Relaxed structures: amorphous Zr0.9Be0.1O1.9 on 4H-SiC

The learned potential PET-MAD made the insulator by melting and quenching. DFT then relaxed each cell, the stacks only partly.

A periodic stack with two interfaces, and hydrogen caps where the channel is cut (Be3C120H24O73Si120Zr29), relaxed in r2SCAN:
369
Lattice="9.2284 5.328 0 -9.2284 5.328 0 0 0 44.0152" pbc="T T T"
Si -1.551 2.739 0.003
Si 9.216 5.328 0.045
Si -0.021 5.387 0.041
Si 6.161 5.39 0.017
Si -1.592 8.011 0.002
Si 1.511 8.022 0.015
C -3.075 1.821 0.635
C -0.019 1.798 0.58
C 3.071 1.795 0.607
C 1.515 4.435 0.58
C -7.7 4.46 0.646
C -4.624 4.453 0.584
C -1.553 4.489 0.634
C 4.602 4.483 0.562
C 7.67 4.457 0.635
C -3.118 7.121 0.606
C -0.034 7.15 0.642
C 3.05 7.103 0.6
Si -3.074 1.784 2.518
Si -0.002 1.782 2.5
Si 3.077 1.779 2.5
Si -7.69 4.441 2.522
Si -4.614 4.443 2.494
Si -1.543 4.449 2.517
Si 1.537 4.434 2.492
Si 4.61 4.448 2.49
Si 7.688 4.44 2.522
Si -3.086 7.103 2.503
Si -0.008 7.114 2.521
Si 3.072 7.099 2.498
C -1.538 0.888 3.142
C 1.538 0.888 3.142
C -6.152 3.552 3.142
C -3.076 3.552 3.142
C 0 3.552 3.142
C 3.076 3.552 3.142
C 6.152 3.552 3.142
C -4.614 6.216 3.142
C -1.538 6.216 3.142
C 1.538 6.216 3.142
C 4.614 6.216 3.142
C 0 8.88 3.142
Si -1.538 0.888 5.036
Si 1.538 0.888 5.036
Si -6.152 3.552 5.036
Si -3.076 3.552 5.036
Si 0 3.552 5.036
Si 3.076 3.552 5.036
Si 6.152 3.552 5.036
Si -4.614 6.216 5.036
Si -1.538 6.216 5.036
Si 1.538 6.216 5.036
Si 4.614 6.216 5.036
Si 0 8.88 5.036
C -3.076 1.776 5.666
C 0 1.776 5.666
C 3.076 1.776 5.666
C -7.69 4.44 5.666
C -4.614 4.44 5.666
C -1.538 4.44 5.666
C 1.538 4.44 5.666
C 4.614 4.44 5.666
C 7.69 4.44 5.666
C -3.076 7.104 5.666
C 0 7.104 5.666
C 3.076 7.104 5.666
Si -3.076 1.776 7.554
Si 0 1.776 7.554
Si 3.076 1.776 7.554
Si -7.69 4.44 7.554
Si -4.614 4.44 7.554
Si -1.538 4.44 7.554
Si 1.538 4.44 7.554
Si 4.614 4.44 7.554
Si 7.69 4.44 7.554
Si -3.076 7.104 7.554
Si 0 7.104 7.554
Si 3.076 7.104 7.554
C 0 0 8.178
C -4.614 2.664 8.178
C -1.538 2.664 8.178
C 1.538 2.664 8.178
C 4.614 2.664 8.178
C -6.152 5.328 8.178
C -3.076 5.328 8.178
C 0 5.328 8.178
C 3.076 5.328 8.178
C 6.152 5.328 8.178
C -1.538 7.992 8.178
C 1.538 7.992 8.178
Si 0 0 10.071
Si -4.614 2.664 10.071
Si -1.538 2.664 10.071
Si 1.538 2.664 10.071
Si 4.614 2.664 10.071
Si -6.152 5.328 10.071
Si -3.076 5.328 10.071
Si 0 5.328 10.071
Si 3.076 5.328 10.071
Si 6.152 5.328 10.071
Si -1.538 7.992 10.071
Si 1.538 7.992 10.071
C -3.076 1.776 10.702
C 0 1.776 10.702
C 3.076 1.776 10.702
C -7.69 4.44 10.702
C -4.614 4.44 10.702
C -1.538 4.44 10.702
C 1.538 4.44 10.702
C 4.614 4.44 10.702
C 7.69 4.44 10.702
C -3.076 7.104 10.702
C 0 7.104 10.702
C 3.076 7.104 10.702
H -3.076 1.776 11.772
H 0 1.776 11.772
H 3.076 1.776 11.772
H -7.69 4.44 11.772
H -4.614 4.44 11.772
H -1.538 4.44 11.772
H 1.538 4.44 11.772
H 4.614 4.44 11.772
H 7.69 4.44 11.772
H -3.076 7.104 11.772
H 0 7.104 11.772
H 3.076 7.104 11.772
H -3.076 1.776 15.632
H 0 1.776 15.632
H 3.076 1.776 15.632
H -7.69 4.44 15.632
H -4.614 4.44 15.632
H -1.538 4.44 15.632
H 1.538 4.44 15.632
H 4.614 4.44 15.632
H 7.69 4.44 15.632
H -3.076 7.104 15.632
H 0 7.104 15.632
H 3.076 7.104 15.632
C -3.076 1.776 16.702
C 0 1.776 16.702
C 3.076 1.776 16.702
C -7.69 4.44 16.702
C -4.614 4.44 16.702
C -1.538 4.44 16.702
C 1.538 4.44 16.702
C 4.614 4.44 16.702
C 7.69 4.44 16.702
C -3.076 7.104 16.702
C 0 7.104 16.702
C 3.076 7.104 16.702
Si 0 0 17.333
Si -4.614 2.664 17.333
Si -1.538 2.664 17.333
Si 1.538 2.664 17.333
Si 4.614 2.664 17.333
Si -6.152 5.328 17.333
Si -3.076 5.328 17.333
Si 0 5.328 17.333
Si 3.076 5.328 17.333
Si 6.152 5.328 17.333
Si -1.538 7.992 17.333
Si 1.538 7.992 17.333
C 0 0 19.227
C -4.614 2.664 19.227
C -1.538 2.664 19.227
C 1.538 2.664 19.227
C 4.614 2.664 19.227
C -6.152 5.328 19.227
C -3.076 5.328 19.227
C 0 5.328 19.227
C 3.076 5.328 19.227
C 6.152 5.328 19.227
C -1.538 7.992 19.227
C 1.538 7.992 19.227
Si -3.076 1.776 19.85
Si 0 1.776 19.85
Si 3.076 1.776 19.85
Si -7.69 4.44 19.85
Si -4.614 4.44 19.85
Si -1.538 4.44 19.85
Si 1.538 4.44 19.85
Si 4.614 4.44 19.85
Si 7.69 4.44 19.85
Si -3.076 7.104 19.85
Si 0 7.104 19.85
Si 3.076 7.104 19.85
C -3.076 1.776 21.738
C 0 1.776 21.738
C 3.076 1.776 21.738
C -7.69 4.44 21.738
C -4.614 4.44 21.738
C -1.538 4.44 21.738
C 1.538 4.44 21.738
C 4.614 4.44 21.738
C 7.69 4.44 21.738
C -3.076 7.104 21.738
C 0 7.104 21.738
C 3.076 7.104 21.738
Si -1.538 0.888 22.369
Si 1.538 0.888 22.369
Si -6.152 3.552 22.369
Si -3.076 3.552 22.369
Si 0 3.552 22.369
Si 3.076 3.552 22.369
Si 6.152 3.552 22.369
Si -4.614 6.216 22.369
Si -1.538 6.216 22.369
Si 1.538 6.216 22.369
Si 4.614 6.216 22.369
Si 0 8.88 22.369
C -1.538 0.888 24.262
C 1.538 0.888 24.262
C -6.152 3.552 24.262
C -3.076 3.552 24.262
C 0 3.552 24.262
C 3.076 3.552 24.262
C 6.152 3.552 24.262
C -4.614 6.216 24.262
C -1.538 6.216 24.262
C 1.538 6.216 24.262
C 4.614 6.216 24.262
C 0 8.88 24.262
Si -3.076 1.777 24.895
Si 0.004 1.768 24.922
Si -4.617 4.436 24.908
Si -1.54 4.439 24.899
Si 1.537 4.431 24.923
Si 4.617 4.439 24.868
Si 7.702 4.448 24.896
Si -6.154 7.098 24.89
Si -3.072 7.09 24.88
Si 0.004 7.098 24.887
Si 3.079 7.099 24.895
Si 1.537 9.758 24.915
C 4.633 4.418 26.73
C 0.017 1.751 26.838
C -4.621 4.415 26.822
C -1.541 4.427 26.803
C -6.142 7.077 26.765
C -3.058 7.062 26.76
C 0.007 7.083 26.769
C 3.092 7.068 26.784
C 6.16 7.098 26.792
C 1.545 9.723 26.833
C -1.507 9.776 26.792
C 1.542 4.413 26.861
Si -4.589 7.967 27.316
Si -1.542 7.992 27.341
Si -1.52 2.652 27.406
Si -6.157 5.313 27.42
Si -3.09 5.301 27.45
Si -0.012 5.321 27.421
Si 3.119 5.285 27.401
Si 6.16 5.301 27.357
Si 1.556 7.918 27.427
Si 4.609 7.956 27.443
Si 1.575 2.617 27.5
Si -9.188 5.303 27.517
O -4.491 7.992 28.919
O 3.257 5.262 29.036
O 6.156 5.353 28.996
O -1.501 8.069 28.955
O 1.673 2.416 29.112
O -1.576 2.725 29.077
O -3.169 5.186 29.118
O -6.225 5.351 29.094
O -0.178 5.4 29.087
O 1.553 7.665 29.079
O 4.572 7.908 29.107
O -8.951 5.358 29.175
Be 1.593 0.998 29.768
Zr 6.469 6.77 30.289
Zr -0.244 7.423 30.287
Zr -1.428 4.491 30.48
Zr -4.814 4.717 30.495
Zr 3.032 6.655 30.486
Zr 4.318 3.301 30.679
Be 0.046 10.448 30.825
O -3.143 3.514 31.148
O 7.989 5.966 31.319
O -1.509 6.237 31.327
O -5.284 6.696 31.267
O 3.216 8.599 31.296
O 1.264 0.814 31.41
O 4.869 6.478 31.452
O 0.063 8.971 31.535
O 2.954 4.557 31.554
O 1.268 6.538 31.553
O 5.957 3.498 31.672
O -0.171 3.653 31.94
Zr -0.254 1.72 32.789
Zr -4.334 2.704 32.907
O -4.732 4.728 32.855
Zr 1.498 4.661 32.904
Zr -6.142 6.203 33.088
O -2.304 2.142 33.218
Zr 1.289 8.119 33.206
O 3.07 7 33.367
Zr -2.31 8.491 33.407
O 1.511 2.552 33.66
O -7.424 4.808 33.855
O 0.322 6.018 33.882
O -0.466 8.763 34.197
O -5.306 7.567 34.293
O -2.592 6.808 34.404
O 6.006 4.337 34.642
O -0.549 0.836 34.684
O 2.571 4.597 34.716
Be 2.57 2.976 34.882
O 4.984 7.49 34.948
Zr -1.182 5.663 35.172
Zr -2.231 1.888 35.334
O 1.672 7.95 35.261
O -1.546 3.72 35.377
Zr 3.196 6.538 35.425
Zr 0.636 9.909 35.687
Zr 4.89 3.367 36.042
O 2.94 2.526 36.537
O 4.349 5.183 36.734
O -6.886 4.763 36.868
O -0.759 6.084 37.011
O -3.014 7.946 37.235
O 0.421 1.084 37.265
O 6.717 6.626 37.274
O 3.192 7.379 37.307
O -0.025 8.849 37.359
Zr -6.893 6.517 37.931
Zr -1.325 7.458 38.309
Zr 1.883 8.536 38.408
Zr 4.505 6.313 38.551
Zr -1.065 1.286 38.662
O -3.985 2.632 39.476
O -6.84 4.864 39.457
O 3.847 4.74 39.633
O 0.374 7.588 39.621
O 1.533 2.072 39.663
O 2.885 7.22 39.722
O -1.955 5.872 39.825
O -1.361 2.835 39.851
O 6.541 5.783 39.854
O -5.167 7.171 39.95
O -2.464 8.408 39.899
O -0.195 10.538 39.906
O 1.024 4.678 40.277
Zr 2.915 3.46 40.752
Zr -0.885 4.513 40.862
Zr 1.618 6.563 41.033
Zr -3.44 6.958 40.951
Zr -3.139 2.1 41.108
Zr 7.59 4.447 41.114
Zr -7.682 5.847 41.056
O 1.604 2.484 42.29
O 4.549 2.765 42.306
O 2.891 5.253 42.275
O -3.022 5.419 42.308
O -1.599 2.944 42.359
O -6.278 5.348 42.374
O -0.049 5.54 42.424
O 6.321 5.536 42.377
O 4.646 7.897 42.388
O 1.474 7.999 42.405
O -1.79 8.089 42.373
O -0.02 10.588 42.4
Si 3.035 5.334 43.935
Si 1.536 2.644 43.951
Si 4.587 2.703 43.975
Si -6.169 5.337 44
Si -3.091 5.352 43.964
Si 4.589 7.997 44.006

A periodic stack with two interfaces, and hydrogen caps where the channel is cut (Be3C120H24O73Si120Zr29), relaxed in r2SCAN:
369
Lattice="9.2284 5.328 0 -9.2284 5.328 0 0 0 43.5471" pbc="T T T"
Si -4.614 2.695 0.017
Si -3.065 5.346 0.038
Si -6.142 5.352 -0.001
Si -1.506 7.989 0.036
Si 1.538 8.011 0.004
C 0.015 1.808 0.549
C 4.603 4.468 0.545
C -1.541 4.443 0.639
C -7.697 4.468 0.593
C -4.618 4.466 0.642
C 1.566 4.454 0.616
C 7.71 4.453 0.625
C -6.116 7.117 0.617
C -3.058 7.122 0.644
C 0.022 7.084 0.603
C 3.078 7.138 0.624
C 6.153 7.098 0.605
Si 0.003 1.782 2.489
Si -7.693 4.445 2.505
Si -4.617 4.445 2.52
Si -1.538 4.438 2.517
Si 1.546 4.442 2.504
Si 4.609 4.446 2.486
Si 7.696 4.445 2.512
Si -6.143 7.106 2.512
Si -3.075 7.105 2.522
Si 0.006 7.095 2.505
Si 3.075 7.106 2.512
Si 6.152 7.099 2.503
C -1.538 0.888 3.142
C 1.538 0.888 3.142
C -6.152 3.552 3.142
C -3.076 3.552 3.142
C 0 3.552 3.142
C 3.076 3.552 3.142
C 6.152 3.552 3.142
C -4.614 6.216 3.142
C -1.538 6.216 3.142
C 1.538 6.216 3.142
C 4.614 6.216 3.142
C 0 8.88 3.142
Si -1.538 0.888 5.036
Si 1.538 0.888 5.036
Si -6.152 3.552 5.036
Si -3.076 3.552 5.036
Si 0 3.552 5.036
Si 3.076 3.552 5.036
Si 6.152 3.552 5.036
Si -4.614 6.216 5.036
Si -1.538 6.216 5.036
Si 1.538 6.216 5.036
Si 4.614 6.216 5.036
Si 0 8.88 5.036
C -3.076 1.776 5.666
C 0 1.776 5.666
C 3.076 1.776 5.666
C -7.69 4.44 5.666
C -4.614 4.44 5.666
C -1.538 4.44 5.666
C 1.538 4.44 5.666
C 4.614 4.44 5.666
C 7.69 4.44 5.666
C -3.076 7.104 5.666
C 0 7.104 5.666
C 3.076 7.104 5.666
Si -3.076 1.776 7.554
Si 0 1.776 7.554
Si 3.076 1.776 7.554
Si -7.69 4.44 7.554
Si -4.614 4.44 7.554
Si -1.538 4.44 7.554
Si 1.538 4.44 7.554
Si 4.614 4.44 7.554
Si 7.69 4.44 7.554
Si -3.076 7.104 7.554
Si 0 7.104 7.554
Si 3.076 7.104 7.554
C 0 0 8.178
C -4.614 2.664 8.178
C -1.538 2.664 8.178
C 1.538 2.664 8.178
C 4.614 2.664 8.178
C -6.152 5.328 8.178
C -3.076 5.328 8.178
C 0 5.328 8.178
C 3.076 5.328 8.178
C 6.152 5.328 8.178
C -1.538 7.992 8.178
C 1.538 7.992 8.178
Si 0 0 10.071
Si -4.614 2.664 10.071
Si -1.538 2.664 10.071
Si 1.538 2.664 10.071
Si 4.614 2.664 10.071
Si -6.152 5.328 10.071
Si -3.076 5.328 10.071
Si 0 5.328 10.071
Si 3.076 5.328 10.071
Si 6.152 5.328 10.071
Si -1.538 7.992 10.071
Si 1.538 7.992 10.071
C -3.076 1.776 10.702
C 0 1.776 10.702
C 3.076 1.776 10.702
C -7.69 4.44 10.702
C -4.614 4.44 10.702
C -1.538 4.44 10.702
C 1.538 4.44 10.702
C 4.614 4.44 10.702
C 7.69 4.44 10.702
C -3.076 7.104 10.702
C 0 7.104 10.702
C 3.076 7.104 10.702
H -3.076 1.776 11.772
H 0 1.776 11.772
H 3.076 1.776 11.772
H -7.69 4.44 11.772
H -4.614 4.44 11.772
H -1.538 4.44 11.772
H 1.538 4.44 11.772
H 4.614 4.44 11.772
H 7.69 4.44 11.772
H -3.076 7.104 11.772
H 0 7.104 11.772
H 3.076 7.104 11.772
H -3.076 1.776 15.632
H 0 1.776 15.632
H 3.076 1.776 15.632
H -7.69 4.44 15.632
H -4.614 4.44 15.632
H -1.538 4.44 15.632
H 1.538 4.44 15.632
H 4.614 4.44 15.632
H 7.69 4.44 15.632
H -3.076 7.104 15.632
H 0 7.104 15.632
H 3.076 7.104 15.632
C -3.076 1.776 16.702
C 0 1.776 16.702
C 3.076 1.776 16.702
C -7.69 4.44 16.702
C -4.614 4.44 16.702
C -1.538 4.44 16.702
C 1.538 4.44 16.702
C 4.614 4.44 16.702
C 7.69 4.44 16.702
C -3.076 7.104 16.702
C 0 7.104 16.702
C 3.076 7.104 16.702
Si 0 0 17.333
Si -4.614 2.664 17.333
Si -1.538 2.664 17.333
Si 1.538 2.664 17.333
Si 4.614 2.664 17.333
Si -6.152 5.328 17.333
Si -3.076 5.328 17.333
Si 0 5.328 17.333
Si 3.076 5.328 17.333
Si 6.152 5.328 17.333
Si -1.538 7.992 17.333
Si 1.538 7.992 17.333
C 0 0 19.227
C -4.614 2.664 19.227
C -1.538 2.664 19.227
C 1.538 2.664 19.227
C 4.614 2.664 19.227
C -6.152 5.328 19.227
C -3.076 5.328 19.227
C 0 5.328 19.227
C 3.076 5.328 19.227
C 6.152 5.328 19.227
C -1.538 7.992 19.227
C 1.538 7.992 19.227
Si -3.076 1.776 19.85
Si 0 1.776 19.85
Si 3.076 1.776 19.85
Si -7.69 4.44 19.85
Si -4.614 4.44 19.85
Si -1.538 4.44 19.85
Si 1.538 4.44 19.85
Si 4.614 4.44 19.85
Si 7.69 4.44 19.85
Si -3.076 7.104 19.85
Si 0 7.104 19.85
Si 3.076 7.104 19.85
C -3.076 1.776 21.738
C 0 1.776 21.738
C 3.076 1.776 21.738
C -7.69 4.44 21.738
C -4.614 4.44 21.738
C -1.538 4.44 21.738
C 1.538 4.44 21.738
C 4.614 4.44 21.738
C 7.69 4.44 21.738
C -3.076 7.104 21.738
C 0 7.104 21.738
C 3.076 7.104 21.738
Si -1.538 0.888 22.369
Si 1.538 0.888 22.369
Si -6.152 3.552 22.369
Si -3.076 3.552 22.369
Si 0 3.552 22.369
Si 3.076 3.552 22.369
Si 6.152 3.552 22.369
Si -4.614 6.216 22.369
Si -1.538 6.216 22.369
Si 1.538 6.216 22.369
Si 4.614 6.216 22.369
Si 0 8.88 22.369
C -1.538 0.888 24.262
C 1.538 0.888 24.262
C -6.152 3.552 24.262
C -3.076 3.552 24.262
C 0 3.552 24.262
C 3.076 3.552 24.262
C 6.152 3.552 24.262
C -4.614 6.216 24.262
C -1.538 6.216 24.262
C 1.538 6.216 24.262
C 4.614 6.216 24.262
C 0 8.88 24.262
Si -0.005 1.774 24.886
Si -4.613 4.432 24.889
Si -1.541 4.439 24.906
Si 1.537 4.439 24.915
Si 4.616 4.444 24.886
Si 7.691 4.439 24.91
Si -6.151 7.098 24.897
Si -3.074 7.096 24.895
Si -0.002 7.099 24.893
Si 3.069 7.097 24.921
Si 6.151 7.099 24.905
Si 1.534 9.759 24.891
C -0.015 1.764 26.766
C -4.621 4.406 26.767
C -1.55 4.43 26.8
C 1.532 4.425 26.833
C 4.615 4.441 26.754
C -6.151 7.077 26.826
C -3.083 7.077 26.788
C -0.019 7.084 26.768
C 3.047 7.081 26.844
C 6.146 7.085 26.799
C 1.519 9.741 26.789
C -1.537 9.759 26.823
Si 4.644 2.683 27.346
Si -0.001 0.003 27.417
Si 1.506 2.643 27.397
Si -1.553 2.656 27.407
Si -6.155 5.253 27.364
Si -0.021 5.32 27.436
Si 6.145 5.313 27.445
Si -1.554 7.968 27.412
Si 1.486 7.96 27.433
Si 4.606 7.958 27.432
Si -3.097 5.291 27.452
Si 3.088 5.295 27.477
O -1.465 2.627 29.043
O 4.632 2.77 29.014
O -1.565 7.882 29.04
O 0.132 0.097 29.078
O 1.494 2.494 29.055
O -4.597 2.661 29.052
O -6.186 5.16 29.058
O -3.203 5.201 29.075
O 3.239 5.194 29.1
O 6.07 5.251 29.077
O -0.057 5.431 29.068
O 1.275 8.039 29.096
Zr -6.01 7.066 30.012
Zr -0.47 6.897 30.343
Zr -0.246 1.914 30.402
Zr -4.257 4.064 30.427
Zr 4.703 4.625 30.379
Zr 1.357 9.64 30.415
O -4.718 6.012 31.293
O -7.577 6.259 31.276
O 2.994 8.784 31.348
O 3.26 3.177 31.383
O -0.078 8.741 31.428
O 8.027 5.964 31.567
O 1.059 6.129 31.748
O 0.387 3.231 31.829
O 4.279 5.924 31.834
O -3.12 8.787 31.761
O -3.193 3.429 31.875
O -1.621 6.159 31.951
Zr 2.761 7.012 32.321
Zr 7.611 4.451 32.701
Zr -3.553 6.843 32.708
Zr 2.083 2.395 32.931
Zr -0.226 4.896 32.963
Be -2.991 3.546 33.416
O 3.982 2.35 33.882
O -1.412 3.43 33.913
O 1.611 4.127 33.911
O -3.427 5.159 33.922
O 0.734 1.231 34.107
O -6.244 4.93 34.25
O 6.883 5.83 34.153
O -0.218 9.124 34.151
O 2.547 6.956 34.281
O -2.706 7.984 34.292
O -3.91 2.618 34.544
O -0.017 6.049 34.623
Be 5.442 6.326 34.692
Zr -0.957 1.858 35.041
Zr -7.927 4.716 35.183
O 4.361 5.203 35.272
Zr -4.632 4.401 35.382
Zr 2.196 5.362 35.428
Zr -1.094 7.558 35.456
Zr 4.786 3.137 35.635
O -4.423 6.529 36.431
O 2.652 3.368 36.517
O 0.527 0.662 36.636
O -6.429 3.857 36.601
O 0.16 8.703 36.628
O -0.369 3.153 36.666
O 7.066 6.501 36.718
O -2.535 8.886 36.684
O -1.51 6.187 36.96
O -3.507 4.059 37.094
O 1.409 6.29 37.139
Zr 8.084 4.856 37.628
Zr 1.301 2.453 37.902
Zr -2.039 2.9 37.886
Zr 1.817 8.145 37.945
Zr -3.345 6.147 38.137
Zr -0.36 5.833 38.604
O -0.628 1.45 38.909
O 0.341 3.97 39.019
O 0.405 9.272 39.002
O -2.094 4.656 39.148
O -4.172 7.743 39.219
O -1.717 7.158 39.348
O 2.644 3.257 39.408
O 7.039 4.718 39.395
O -7.252 6.143 39.359
O -3.088 2.208 39.561
O -4.648 5.312 39.582
O 1.295 6.385 39.775
O 2.788 8.396 39.754
Zr -5.709 7.039 40.392
Zr -2.741 8.472 40.532
Zr -1.734 1.069 40.588
Zr -3.624 3.938 40.637
Zr -7.724 4.553 40.572
Zr 1.548 4.45 40.704
Be 2.227 7.231 40.772
O -0.03 0.069 41.806
O 2.888 5.621 41.815
O -1.714 2.66 41.875
O 1.841 2.736 41.879
O -4.627 2.801 41.943
O 0.048 5.037 41.917
O 6.298 5.196 41.855
O -6.223 5.443 41.875
O -4.46 7.978 41.866
O 1.56 8.127 41.901
O -3.088 5.313 41.96
O -1.497 8.003 41.968
Si -0.008 0.024 43.51
Si -1.56 2.692 43.529
Si 1.601 2.687 43.526
Si -0.001 5.285 43.525
Si 6.172 5.316 43.51
Si 3.058 5.405 43.479
Si -4.573 8.004 43.538
